Relaxed structures: P-62m CaAgP(10-10) on P-3m1 MgCl2(0001)

3 cells of CaAgP(10-10) on 8 of MgCl2(0001), with [1-210] along [11-20]; the film is strained by +3.2% and +0.0% in the plane and −0.9% along its normal. The learned potential PET-MAD placed the film on the substrate, for up to three pairs of terminations. DFT then relaxed up to 6 Å on each side of the interface, with the rest of the substrate held and the rest of the film rigid, and the same atoms of each slab alone.

The strained slab of P-62m CaAgP(10-10) alone (36 Ag, 36 Ca and 36 P atoms), relaxed in r2SCAN+rVV10:
108
Lattice="7.2295 0 0 0 12.5219 0 0 0 35.84" pbc="T T F"
Ag 6.998 1.054 6.84
Ag 6.998 5.228 6.84
Ag 6.998 9.402 6.84
P 2.224 1.054 7.096
P 2.224 5.228 7.096
P 2.224 9.402 7.096
Ca 4.124 3.142 7.328
Ca 4.124 7.315 7.328
Ca 4.124 11.489 7.328
Ca 0.795 3.141 8.616
Ca 0.795 7.315 8.616
Ca 0.795 11.489 8.616
P 5.697 1.054 8.973
P 5.697 5.228 8.973
P 5.697 9.402 8.973
Ag 3.074 1.055 9.545
Ag 3.074 5.229 9.545
Ag 3.074 9.403 9.545
Ca 5.095 3.141 10.997
Ca 5.095 7.315 10.997
Ca 5.095 11.489 10.997
Ag 0.29 1.056 11.052
P 2.16 3.141 11.089
Ag 0.29 5.23 11.052
P 2.16 7.314 11.089
Ag 0.29 9.404 11.052
P 2.16 11.488 11.089
Ag 3.015 1.055 12.533
Ag 3.015 5.229 12.533
Ag 3.015 9.403 12.533
P 5.736 1.052 13.029
P 5.736 5.226 13.029
P 5.736 9.4 13.029
Ca 0.621 3.143 13.505
Ca 0.621 7.317 13.505
Ca 0.621 11.491 13.505
Ca 4.235 3.145 14.557
Ca 4.235 7.319 14.557
Ca 4.235 11.493 14.557
P 2.122 1.048 15.032
P 2.122 5.222 15.032
P 2.122 9.396 15.032
Ag 6.633 1.052 15.526
Ag 6.633 5.225 15.526
Ag 6.633 9.399 15.526
Ag 3.909 1.051 17.033
Ca 1.475 3.128 17.035
P 5.745 3.139 17.033
Ag 3.909 5.225 17.033
Ca 1.475 7.302 17.035
P 5.745 7.313 17.033
Ag 3.909 9.399 17.033
Ca 1.475 11.476 17.035
P 5.745 11.487 17.033
Ag 6.63 1.055 18.541
Ag 6.63 5.229 18.541
Ag 6.63 9.403 18.541
P 2.122 1.052 19.037
P 2.122 5.226 19.037
P 2.122 9.4 19.037
Ca 4.236 3.143 19.513
Ca 4.236 7.317 19.513
Ca 4.236 11.491 19.513
Ca 0.62 3.145 20.565
Ca 0.62 7.319 20.565
Ca 0.62 11.493 20.565
P 5.737 1.048 21.04
P 5.737 5.222 21.04
P 5.737 9.396 21.04
Ag 3.018 1.052 21.534
Ag 3.018 5.225 21.534
Ag 3.018 9.399 21.534
Ag 0.294 1.051 23.041
P 2.131 3.139 23.041
Ca 5.09 3.128 23.044
Ag 0.294 5.225 23.041
P 2.131 7.313 23.041
Ca 5.09 7.302 23.044
Ag 0.294 9.399 23.041
P 2.131 11.487 23.041
Ca 5.09 11.476 23.044
Ag 3.015 1.055 24.549
Ag 3.015 5.229 24.549
Ag 3.015 9.403 24.549
P 5.738 1.046 25.007
P 5.738 5.22 25.007
P 5.738 9.394 25.007
Ca 0.59 3.137 25.515
Ca 0.59 7.311 25.515
Ca 0.59 11.485 25.515
Ca 4.279 3.136 26.534
Ca 4.279 7.31 26.534
Ca 4.279 11.484 26.534
P 2.114 1.05 27.152
P 2.114 5.224 27.152
P 2.114 9.398 27.152
Ag 6.653 1.048 27.521
Ag 6.653 5.222 27.521
Ag 6.653 9.396 27.521
Ag 4.157 1.052 28.834
Ag 4.157 5.226 28.834
Ag 4.157 9.4 28.834
Ca 1.363 3.138 28.976
P 5.775 3.138 28.973
Ca 1.363 7.312 28.976
P 5.775 7.312 28.973
Ca 1.363 11.486 28.976
P 5.775 11.486 28.973
